Relaxed surfaces of Cd2HgZnS4 (Pmn21)

Miller indices refer to the conventional cell with roughly a = 8.2 Å, b = 7.0 Å, c = 6.7 Å. A slab's termination, or an adsorbate's site, needn't be the most stable one. Unless it was free, the lattice is the bulk crystal's, which may come from another functional.

A (010) slab (8 Cd, 4 Hg, 16 S and 4 Zn atoms), relaxed in r2SCAN:
32
Lattice="6.6644 0 0 0 8.1506 0 0 0 26.4489" pbc="T T F"
S 4.004 0 7.033
S 4.313 4.075 7.214
Hg 6.272 0 7.851
Zn 6.385 4.075 7.966
Cd 3.419 2.047 8.374
Cd 3.419 6.103 8.374
S 0.832 2.144 8.518
S 0.832 6.007 8.518
S 4.178 1.912 10.857
S 4.178 6.239 10.857
Cd 0.058 2.041 10.979
Cd 0.058 6.11 10.979
S 1.083 0 12.044
Zn 3.425 0 11.981
Hg 3.431 4.075 12.013
S 0.855 4.075 12.251
S 4.187 0 14.198
Hg 0.099 0 14.436
S 4.415 4.075 14.405
Zn 0.093 4.075 14.467
Cd 3.39 2.035 15.47
Cd 3.39 6.116 15.47
S 0.846 2.164 15.592
S 0.846 5.987 15.592
S 4.164 1.932 17.93
S 4.164 6.219 17.93
Cd 0.087 2.028 18.075
Cd 0.087 6.123 18.075
Zn 3.053 0 18.483
Hg 2.939 4.075 18.598
S 0.981 0 19.235
S 0.671 4.075 19.415

A (010) slab (8 Cd, 4 Hg, 16 S and 4 Zn atoms), relaxed in r2SCAN:
32
Lattice="6.6644 0 0 0 8.1506 0 0 0 26.0889" pbc="T T F"
S 4.055 1.879 7.02
S 4.055 6.272 7.02
Cd 6.348 2.019 7.802
Cd 6.348 6.131 7.802
Hg 3.472 4.075 8.068
Zn 3.412 0 8.232
S 1.038 0 8.337
S 0.852 4.075 8.571
S 4.162 0 10.482
S 4.384 4.075 10.634
Hg 0.066 0 10.786
Zn 0.043 4.075 10.789
Cd 3.404 2.054 11.769
Cd 3.404 6.097 11.769
S 0.853 2.167 11.884
S 0.853 5.983 11.884
S 4.185 1.908 14.205
S 4.185 6.242 14.205
Cd 0.072 2.022 14.32
Cd 0.072 6.129 14.32
Zn 3.375 0 15.3
Hg 3.398 4.075 15.303
S 1.052 0 15.455
S 0.829 4.075 15.607
S 4.184 0 17.518
S 4.371 4.075 17.752
Zn 0.08 4.075 17.857
Hg 0.14 0 18.021
Cd 3.015 2.056 18.287
Cd 3.015 6.095 18.287
S 0.723 2.196 19.069
S 0.723 5.954 19.069

A (100) slab (8 Cd, 4 Hg, 16 S and 4 Zn atoms), relaxed in r2SCAN with the first 16 atoms held:
32
Lattice="6.6644 0 0 0 7.0497 0 0 0 28.7668" pbc="T T F"
S 4.102 1.015 11.265
Hg 0.006 1.131 11.265
S 1.008 5.818 11.265
Zn 3.346 5.856 11.265
S 4.12 4.748 13.18
Cd 3.331 2.33 13.294
Cd 6.664 4.72 13.312
S 0.788 2.301 13.426
Zn 0.014 1.194 15.341
S 4.34 1.231 15.341
Hg 3.338 5.919 15.341
S 0.77 6.034 15.341
S 0.788 2.301 17.255
Cd 3.331 2.33 17.387
Cd 6.664 4.72 17.37
S 4.12 4.748 17.502
S 4.369 1.364 7.081
S 0.691 5.898 7.074
Hg 2.997 6.467 7.549
Zn 6.439 0.797 7.717
S 0.832 2.282 9.113
Cd 3.417 2.388 9.203
Cd 6.656 4.702 9.197
S 4.112 4.815 9.326
S 4.103 1.024 19.43
S 1.003 5.813 19.429
Hg 0.043 1.168 19.483
Zn 3.367 5.838 19.468
Cd 3.052 2.656 21.024
Cd 6.414 4.341 21.021
S 4.061 4.859 21.444
S 0.732 2.184 21.692

A (120) slab (16 Cd, 8 Hg, 32 S and 8 Zn atoms), relaxed in r2SCAN:
64
Lattice="6.6644 0 0 0 17.7603 0 0 0 26.7467" pbc="T T F"
S 4.352 1.341 7.069
S 0.772 3.669 7.387
Zn 6.446 1.691 7.752
Cd 3.149 3.313 7.872
S 4.167 8.18 7.948
S 0.753 11.048 8.292
S 4.064 15.259 8.444
Cd 6.447 8.803 8.584
Hg 3.005 10.211 8.614
Cd 3.443 17.641 8.91
S 0.857 0.076 8.996
Hg 6.334 15.592 9.224
Cd 0.068 4.716 9.561
S 4.173 4.786 9.633
S 1.06 7.038 9.836
Zn 3.417 6.996 9.802
Zn 0.029 11.739 10.39
S 4.349 11.676 10.386
Cd 3.385 14.024 10.513
S 0.835 13.926 10.718
S 4.183 0.802 11.245
Cd 0.071 0.997 11.275
Hg 3.408 3.229 11.569
S 0.833 3.383 11.637
S 4.168 7.906 11.844
Hg 0.083 7.91 12.085
S 0.837 10.397 12.172
Cd 3.399 10.308 12.294
S 4.18 15.071 12.749
Cd 0.06 14.952 12.929
S 1.079 17.273 13.052
Zn 3.426 17.276 13.057
Zn 0.094 4.225 13.69
S 4.412 4.227 13.695
Cd 3.393 6.549 13.817
S 0.847 6.429 13.998
Cd 0.067 11.193 14.452
S 4.169 11.104 14.575
Hg 3.415 13.591 14.662
S 0.835 13.594 14.903
S 4.165 0.357 15.11
Hg 0.076 0.511 15.178
Cd 3.403 2.743 15.471
S 0.851 2.939 15.502
S 4.168 7.575 16.029
Cd 0.053 7.476 16.233
S 1.017 9.825 16.361
Zn 3.361 9.762 16.357
Zn 0.085 14.505 16.945
S 4.392 14.463 16.91
S 0.841 16.715 17.113
Cd 3.4 16.785 17.185
Hg 3.001 5.908 17.523
S 4.189 3.665 17.751
Cd 0.111 3.86 17.836
Hg 6.337 11.289 18.133
Cd 3.115 12.697 18.162
S 0.731 6.242 18.302
S 4.086 10.453 18.454
S 0.834 13.321 18.799
Cd 6.482 0.428 18.875
Zn 3.114 2.05 18.994
S 4.104 0.072 19.36
S 1.019 2.399 19.678

A (110) slab (8 Cd, 4 Hg, 16 S and 4 Zn atoms), relaxed in r2SCAN:
32
Lattice="6.6644 0 0 0 10.7764 0 0 0 24.0882" pbc="T T F"
S 0.754 2.639 7.125
Hg 2.932 1.783 7.62
S 4.195 10.514 7.675
Cd 6.45 0.591 8.071
S 0.771 6.123 8.373
S 4.384 3.773 8.895
Zn 0.084 4.007 8.928
Cd 3.124 5.896 8.942
S 1.071 9.988 9.742
Zn 3.427 9.957 9.808
Cd 0.087 7.664 10.204
S 4.189 7.779 10.228
S 0.876 3.166 11.016
Cd 3.452 3.029 11.153
S 4.179 0.616 11.505
Hg 0.105 0.75 11.562
Hg 3.437 6.944 12.527
S 0.847 7.078 12.583
Cd 0.12 4.665 12.935
S 4.208 4.528 13.072
Cd 3.42 0.03 13.884
S 0.857 10.692 13.86
Zn 0.094 8.513 14.28
S 4.403 8.483 14.346
Cd 6.456 1.799 15.146
Zn 3.416 3.687 15.161
S 1.052 3.921 15.193
S 4.103 1.571 15.715
Cd 3.118 7.103 16.017
S 0.863 7.957 16.414
Hg 6.264 5.911 16.468
S 4.086 5.055 16.964
